Relaxed point defects in Ba2Nb5O9 (P4/mmm)

Each is one defect in a periodic cell, named by the atoms that it adds and removes. Nearby atoms may have rearranged, and its site needn't be the most stable one. Unless it was free, the lattice is the bulk crystal's, which may come from another functional.

One interstitial Br atom (Ba10BrNb25O45), relaxed in r2SCAN with the lattice free:
81
Lattice="8.447 -4.2328 0 4.2205 8.4595 0 0 0 12.3001" pbc="T T T"
O 2.055 1.729 1.849
O 6.17 -2.12 1.928
O 6.241 2.09 1.937
O 10.355 2.179 1.911
O 6.212 6.315 1.88
Ba 4.216 4.242 2.08
Ba 8.334 4.236 2.081
Ba 8.218 0.037 2.191
Ba 12.507 4.218 2.174
Ba 4.26 -0.024 2.292
O 8.339 -2.14 3.983
O 2.008 -0.037 4.006
O 6.262 -0.021 4.021
O 10.446 -0.039 3.96
O 4.122 2.113 3.992
O 8.333 2.095 3.999
O 6.23 4.216 3.988
O 10.43 4.199 4
O 4.106 6.314 3.983
O 8.335 6.311 4.001
Nb 6.225 -2.16 4.139
Nb 2.009 2.067 4.097
Nb 6.233 2.117 4.141
Nb 10.435 2.078 4.11
Nb 6.218 6.322 4.123
Nb 8.357 -2.143 6.1
Nb 2.005 -0.013 6.1
O 4.12 -0.02 6.1
Nb 6.232 -0.021 6.1
O 8.346 -0.028 6.1
Nb 10.451 -0.026 6.1
Nb 4.107 2.098 6.1
Nb 8.352 2.093 6.1
O 4.112 4.208 6.1
Nb 6.227 4.224 6.1
O 8.336 4.206 6.1
Nb 10.45 4.199 6.1
O 12.56 4.201 6.1
Nb 4.113 6.318 6.1
Nb 8.34 6.319 6.1
Nb 6.225 -2.16 8.06
Nb 2.009 2.067 8.103
Nb 6.233 2.117 8.059
Nb 10.435 2.078 8.089
Nb 6.218 6.322 8.076
O 8.339 -2.14 8.216
O 2.008 -0.037 8.193
O 6.262 -0.021 8.178
O 10.446 -0.039 8.24
O 4.122 2.113 8.207
O 8.333 2.095 8.201
O 6.23 4.216 8.211
O 10.43 4.199 8.199
O 4.106 6.314 8.216
O 8.335 6.311 8.199
Ba 4.26 -0.024 9.907
Ba 8.218 0.037 10.008
Ba 12.507 4.218 10.026
Ba 4.216 4.242 10.12
Ba 8.334 4.236 10.118
O 6.17 -2.12 10.271
O 2.055 1.729 10.35
O 6.241 2.09 10.262
O 10.355 2.179 10.288
O 6.212 6.315 10.319
O 8.16 -2.201 12.25
Nb 6.326 -2.004 12.25
O 3.36 -0.26 12.25
O 1.101 -0.222 12.25
Br 10.291 -0.242 12.25
O 6.304 -0.048 12.25
Nb 2.245 1.369 12.25
O 4.212 2.069 12.25
Nb 6.251 2.204 12.25
O 8.27 2.197 12.25
Nb 10.494 2.387 12.25
O 6.15 4.141 12.25
O 10.487 4.258 12.25
O 8.311 5.92 12.25
O 3.874 6.168 12.25
Nb 6.454 6.493 12.25
